Relaxed surfaces of Bi4SnS7 (P-3m1)

Miller indices refer to the conventional cell with roughly a = 4.1 Å, c = 23.6 Å. A slab's termination, or an adsorbate's site, needn't be the most stable one. Unless it was free, the lattice is the bulk crystal's, which may come from another functional.

A (0001) slab (4 Bi, 7 S and 1 Sn atoms), relaxed in r2SCAN+rVV10 with the first 6 atoms held:
12
Lattice="4.0276 0 0 -2.0138 3.488 0 0 0 33.7782" pbc="T T F"
Bi 2.014 1.163 12.374
S 0 2.325 13.799
S 0 0 16.566
Bi 2.014 1.163 17.983
S 0 2.325 19.865
Sn 0 0 21.557
S 2.014 1.163 7.23
Bi 0 2.325 8.655
S 0 0 10.516
S 2.014 1.163 23.246
Bi 0 2.325 25.13
S 0 0 26.545

A (0001) slab (8 Bi, 14 S and 2 Sn atoms), relaxed in r2SCAN+rVV10:
24
Lattice="4.0276 0 0 0 6.9761 0 0 0 36.5452" pbc="T T F"
Sn 0 6.823 7.537
S 2.014 1.009 8.833
S 0 4.775 8.989
Bi 0 2.272 10.838
Bi 2.014 5.766 10.752
S 0 0.071 12.206
S 2.014 3.402 12.202
S 2.014 1.162 14.995
S 0 4.649 14.98
Bi 0 2.323 16.416
Bi 2.014 5.812 16.411
S 2.014 3.492 18.278
S 0 6.972 18.268
Bi 2.014 1.165 20.13
Bi 0 4.652 20.134
S 0 2.326 21.55
S 2.014 5.816 21.565
S 0 0.086 24.344
S 2.014 3.417 24.339
Bi 2.014 1.216 25.708
Bi 0 4.698 25.793
S 2.014 5.689 27.556
S 0 2.479 27.712
Sn 2.014 3.641 29.008
